Relaxed surfaces of ZnTiO15Ga4Sc3In (C2)

Miller indices refer to the conventional cell with roughly a = 64.1 Å, b = 3.2 Å, c = 6.0 Å, beta = 102.7°. A slab's termination, or an adsorbate's site, needn't be the most stable one. Unless it was free, the lattice is the bulk crystal's, which may come from another functional.

A (100) slab with H2O added as an adsorbate (16 Ga, 2 H, 4 In, 61 O, 12 Sc, 4 Ti and 4 Zn atoms), relaxed in r2SCAN with the first 32 atoms held:
103
Lattice="-6.3036 0 0 -3.1518 -5.9702 0 0 0 44.1095" pbc="T T F"
O -6.312 -5.306 6.287
O -3.16 -5.306 6.287
O -6.312 -2.118 6.261
O -3.16 -2.118 6.261
In -4.736 -0.73 6.545
In -1.584 -0.729 6.545
Ga -6.312 -3.705 7.205
Ga -3.16 -3.705 7.205
O -7.888 -3.695 8.22
O -4.736 -3.695 8.219
O -4.735 -0.767 8.667
O -1.583 -0.767 8.667
Ga -6.311 -0.712 9.637
Ga -3.159 -0.712 9.637
Sc -7.887 -3.756 10.334
Sc -4.735 -3.756 10.335
O -6.311 -5.045 10.439
O -3.159 -5.045 10.439
O -6.311 -2.294 10.593
O -3.159 -2.294 10.593
O -7.887 -3.543 12.518
O -4.735 -3.543 12.519
O -4.735 -0.769 12.695
O -1.583 -0.769 12.696
Sc -6.311 -2.074 12.755
Sc -3.159 -2.074 12.755
Ga -7.886 -5.105 13.523
Ga -4.735 -5.105 13.524
O -6.311 -5.053 14.515
O -3.158 -5.053 14.515
O -6.312 -2.183 14.838
O -3.16 -2.183 14.838
Ga -4.736 -2.13 15.826
Ga -1.585 -2.13 15.826
Sc -6.309 -5.173 16.608
Sc -3.157 -5.173 16.608
O -4.734 -0.505 16.667
O -1.583 -0.505 16.666
O -7.883 -3.69 16.835
O -4.731 -3.69 16.835
O -6.335 -4.87 18.714
O -3.183 -4.87 18.714
O -6.284 -2.328 18.843
O -3.132 -2.328 18.843
Ti -7.789 -3.48 18.958
Ti -4.637 -3.48 18.958
Zn -6.293 -0.563 19.716
Zn -3.141 -0.563 19.716
O -7.873 -3.66 20.748
O -4.721 -3.66 20.748
O -4.72 -0.617 20.859
O -1.568 -0.617 20.859
Zn -6.294 -3.715 21.891
Zn -3.142 -3.715 21.891
Ti -4.634 -0.799 22.65
Ti -1.482 -0.798 22.65
O -6.283 -1.951 22.764
O -3.132 -1.951 22.764
O -6.336 -5.377 22.894
O -3.185 -5.377 22.894
O -4.732 -0.588 24.773
O -1.58 -0.588 24.773
O -7.886 -3.771 24.942
O -4.735 -3.772 24.944
Sc -6.309 -5.074 24.999
Sc -3.157 -5.074 24.999
Ga -4.737 -2.146 25.785
Ga -1.585 -2.147 25.785
O -6.313 -2.093 26.772
O -3.16 -2.093 26.773
O -6.313 -5.195 27.091
O -3.158 -5.195 27.091
Ga -7.887 -5.144 28.083
Ga -4.735 -5.141 28.077
O -7.887 -3.509 28.909
O -4.736 -3.508 28.909
Sc -6.312 -2.206 28.858
Sc -3.159 -2.206 28.858
O -4.736 -0.735 29.091
O -1.584 -0.73 29.088
O -6.322 -1.979 31.021
O -3.149 -1.98 31.021
O -6.322 -5.188 31.176
O -3.149 -5.189 31.177
Sc -4.735 -0.52 31.27
Sc -1.584 -0.498 31.26
Ga -6.332 -3.555 31.993
Ga -3.138 -3.555 31.994
O -4.736 -3.502 32.929
O -7.887 -3.509 33.002
O -4.734 -0.574 33.379
O -1.584 -0.574 33.37
Ga -6.314 -0.563 34.38
Ga -3.156 -0.564 34.382
In -4.735 -3.531 35.03
In -7.889 -3.516 35.174
O -6.286 -4.954 35.34
O -3.184 -4.95 35.331
O -6.293 -2.135 35.347
O -3.179 -2.134 35.352
H -7.108 -4.771 37.278
H -8.626 -4.734 37.393
O -7.844 -4.168 37.474

A (100) slab with H2O added as an adsorbate (16 Ga, 2 H, 4 In, 61 O, 12 Sc, 4 Ti and 4 Zn atoms), relaxed in r2SCAN with the first 32 atoms held:
103
Lattice="-6.3036 0 0 -3.1518 -5.9702 0 0 0 44.1095" pbc="T T F"
O -6.312 -5.306 6.287
O -3.16 -5.306 6.287
O -6.312 -2.118 6.261
O -3.16 -2.118 6.261
In -4.736 -0.73 6.545
In -1.584 -0.729 6.545
Ga -6.312 -3.705 7.205
Ga -3.16 -3.705 7.205
O -7.888 -3.695 8.22
O -4.736 -3.695 8.219
O -4.735 -0.767 8.667
O -1.583 -0.767 8.667
Ga -6.311 -0.712 9.637
Ga -3.159 -0.712 9.637
Sc -7.887 -3.756 10.334
Sc -4.735 -3.756 10.335
O -6.311 -5.045 10.439
O -3.159 -5.045 10.439
O -6.311 -2.294 10.593
O -3.159 -2.294 10.593
O -7.887 -3.543 12.518
O -4.735 -3.543 12.519
O -4.735 -0.769 12.695
O -1.583 -0.769 12.696
Sc -6.311 -2.074 12.755
Sc -3.159 -2.074 12.755
Ga -7.886 -5.105 13.523
Ga -4.735 -5.105 13.524
O -6.311 -5.053 14.515
O -3.158 -5.053 14.515
O -6.312 -2.183 14.838
O -3.16 -2.183 14.838
Ga -4.736 -2.127 15.826
Ga -1.585 -2.127 15.826
Sc -6.308 -5.17 16.608
Sc -3.156 -5.17 16.607
O -4.734 -0.502 16.665
O -1.582 -0.502 16.665
O -7.883 -3.687 16.836
O -4.732 -3.687 16.836
O -6.337 -4.869 18.714
O -3.185 -4.868 18.714
O -6.282 -2.324 18.843
O -3.13 -2.324 18.843
Ti -7.781 -3.477 18.957
Ti -4.629 -3.477 18.957
Zn -6.293 -0.56 19.719
Zn -3.142 -0.56 19.719
O -7.872 -3.654 20.748
O -4.72 -3.654 20.748
O -4.721 -0.612 20.862
O -1.569 -0.612 20.862
Zn -6.292 -3.706 21.891
Zn -3.14 -3.705 21.89
Ti -4.626 -0.79 22.653
Ti -1.475 -0.789 22.653
O -6.283 -1.943 22.767
O -3.131 -1.943 22.767
O -6.342 -5.367 22.896
O -3.19 -5.366 22.896
O -4.735 -0.578 24.774
O -1.583 -0.578 24.774
O -7.89 -3.762 24.947
O -4.738 -3.762 24.945
Sc -6.312 -5.064 25
Sc -3.161 -5.064 25.001
Ga -4.741 -2.137 25.787
Ga -1.589 -2.137 25.787
O -6.316 -2.082 26.774
O -3.165 -2.082 26.774
O -6.315 -5.186 27.092
O -3.165 -5.185 27.092
Ga -7.892 -5.13 28.08
Ga -4.74 -5.134 28.084
O -7.892 -3.497 28.911
O -4.74 -3.498 28.91
Sc -6.315 -2.195 28.86
Sc -3.165 -2.195 28.86
O -4.74 -0.718 29.092
O -1.589 -0.724 29.093
O -6.306 -1.97 31.022
O -3.176 -1.97 31.022
O -6.307 -5.179 31.183
O -3.175 -5.178 31.181
Sc -4.742 -0.489 31.266
Sc -1.589 -0.511 31.27
Ga -6.295 -3.544 31.997
Ga -3.186 -3.544 31.997
O -7.892 -3.487 32.931
O -4.741 -3.49 33.006
O -4.743 -0.567 33.379
O -1.588 -0.569 33.376
Ga -6.318 -0.556 34.386
Ga -3.164 -0.555 34.381
In -7.892 -3.536 35.031
In -4.739 -3.554 35.179
O -6.334 -4.939 35.322
O -3.144 -4.938 35.325
O -6.341 -2.12 35.37
O -3.14 -2.123 35.36
H -5.521 -2.337 37.313
H -4.001 -2.358 37.371
O -4.774 -2.934 37.485

A (100) slab (16 Ga, 4 In, 60 O, 12 Sc, 4 Ti and 4 Zn atoms), relaxed in r2SCAN with the first 32 atoms held:
100
Lattice="-6.3036 0 0 -3.1518 -5.9702 0 0 0 44.1095" pbc="T T F"
O -6.312 -5.306 6.287
O -3.16 -5.306 6.287
O -6.312 -2.118 6.261
O -3.16 -2.118 6.261
In -4.736 -0.73 6.545
In -1.584 -0.729 6.545
Ga -6.312 -3.705 7.205
Ga -3.16 -3.705 7.205
O -7.888 -3.695 8.22
O -4.736 -3.695 8.219
O -4.735 -0.767 8.667
O -1.583 -0.767 8.667
Ga -6.311 -0.712 9.637
Ga -3.159 -0.712 9.637
Sc -7.887 -3.756 10.334
Sc -4.735 -3.756 10.335
O -6.311 -5.045 10.439
O -3.159 -5.045 10.439
O -6.311 -2.294 10.593
O -3.159 -2.294 10.593
O -7.887 -3.543 12.518
O -4.735 -3.543 12.519
O -4.735 -0.769 12.695
O -1.583 -0.769 12.696
Sc -6.311 -2.074 12.755
Sc -3.159 -2.074 12.755
Ga -7.886 -5.105 13.523
Ga -4.735 -5.105 13.524
O -6.311 -5.053 14.515
O -3.158 -5.053 14.515
O -6.312 -2.183 14.838
O -3.16 -2.183 14.838
Ga -4.737 -2.13 15.826
Ga -1.585 -2.13 15.826
Sc -6.308 -5.173 16.608
Sc -3.156 -5.173 16.608
O -4.734 -0.505 16.666
O -1.582 -0.505 16.666
O -7.883 -3.69 16.835
O -4.731 -3.69 16.835
O -6.335 -4.872 18.713
O -3.183 -4.872 18.713
O -6.282 -2.328 18.842
O -3.13 -2.328 18.842
Ti -7.784 -3.481 18.958
Ti -4.632 -3.481 18.958
Zn -6.292 -0.564 19.716
Zn -3.14 -0.564 19.716
O -7.871 -3.66 20.749
O -4.719 -3.66 20.749
O -4.719 -0.617 20.859
O -1.568 -0.617 20.859
Zn -6.292 -3.712 21.892
Zn -3.14 -3.713 21.892
Ti -4.638 -0.796 22.649
Ti -1.486 -0.796 22.649
O -6.283 -1.948 22.766
O -3.131 -1.948 22.766
O -6.332 -5.376 22.895
O -3.18 -5.376 22.895
O -4.73 -0.586 24.773
O -1.578 -0.586 24.773
O -7.884 -3.771 24.942
O -4.733 -3.772 24.942
Sc -6.307 -5.074 24.999
Sc -3.155 -5.074 24.999
Ga -4.735 -2.146 25.781
Ga -1.583 -2.146 25.781
O -6.31 -2.093 26.769
O -3.158 -2.094 26.769
O -6.309 -5.195 27.093
O -3.157 -5.195 27.093
Ga -7.885 -5.142 28.083
Ga -4.733 -5.142 28.083
O -7.885 -3.508 28.911
O -4.734 -3.508 28.912
Sc -6.309 -2.203 28.853
Sc -3.158 -2.203 28.853
O -4.734 -0.734 29.089
O -1.582 -0.733 29.089
O -6.309 -1.983 31.014
O -3.158 -1.983 31.014
O -6.31 -5.202 31.17
O -3.157 -5.202 31.17
Sc -4.734 -0.521 31.273
Sc -1.582 -0.52 31.273
Ga -6.31 -3.564 31.971
Ga -3.158 -3.565 31.971
O -7.885 -3.509 32.941
O -4.734 -3.509 32.94
O -4.734 -0.582 33.388
O -1.582 -0.581 33.389
Ga -6.31 -0.57 34.402
Ga -3.158 -0.57 34.402
In -7.885 -3.544 35.063
In -4.734 -3.545 35.063
O -6.31 -4.939 35.32
O -3.157 -4.939 35.32
O -6.309 -2.156 35.347
O -3.158 -2.156 35.347
